Relaxed structures: P-3m1 MgI2(0001) on P63/mmc SrIn2P2(0001)

1 cell of MgI2(0001) on 1 of SrIn2P2(0001), with [2-1-10] along [11-20]; the film is strained by −1.1% and −1.1% in the plane and +0.8% along its normal. The learned potential PET-MAD placed the film on the substrate, for up to three pairs of terminations. DFT then relaxed up to 6 Å on each side of the interface, with the rest of the substrate held and the rest of the film rigid, and the same atoms of each slab alone.

The interface (6 I, 6 In, 3 Mg, 6 P and 3 Sr atoms), relaxed in r2SCAN+rVV10:
24
Lattice="4.1076 0 0 -2.0538 3.5573 0 0 0 57.6" pbc="T T F"
In 2.053 1.188 6.699
P 0 2.374 7.912
Sr 0 0.002 9.839
P 2.054 1.186 11.822
In 0 2.372 12.956
In 0 2.372 15.735
P 2.054 1.186 16.87
Sr 0 0 18.816
P 0 2.372 20.762
In 2.054 1.186 21.896
In 2.054 1.186 24.675
P 0 2.372 25.81
Sr -2.051 3.557 27.759
P 2.064 1.182 29.739
In 0.008 2.369 30.87
I 0.008 0.006 33.77
Mg 2.066 1.191 35.474
I 0.014 2.376 37.156
I 0.041 0.004 40.711
Mg 2.095 1.19 42.39
I 0.041 2.376 44.07
I 0.038 0.001 47.593
Mg 2.091 1.184 49.268
I 0.039 2.372 50.939

The strained slab of P-3m1 MgI2(0001) alone (6 I and 3 Mg atoms), relaxed in r2SCAN+rVV10:
9
Lattice="4.1076 0 0 -2.0538 3.5573 0 0 0 30.24" pbc="T T F"
I -2.008 3.549 6.573
Mg 2.1 1.179 8.246
I 0.046 2.365 9.922
I 0.056 0.004 13.438
Mg 2.11 1.19 15.118
I 0.056 2.376 16.797
I 0.053 0.002 20.32
Mg 2.106 1.185 21.996
I 0.054 2.372 23.667
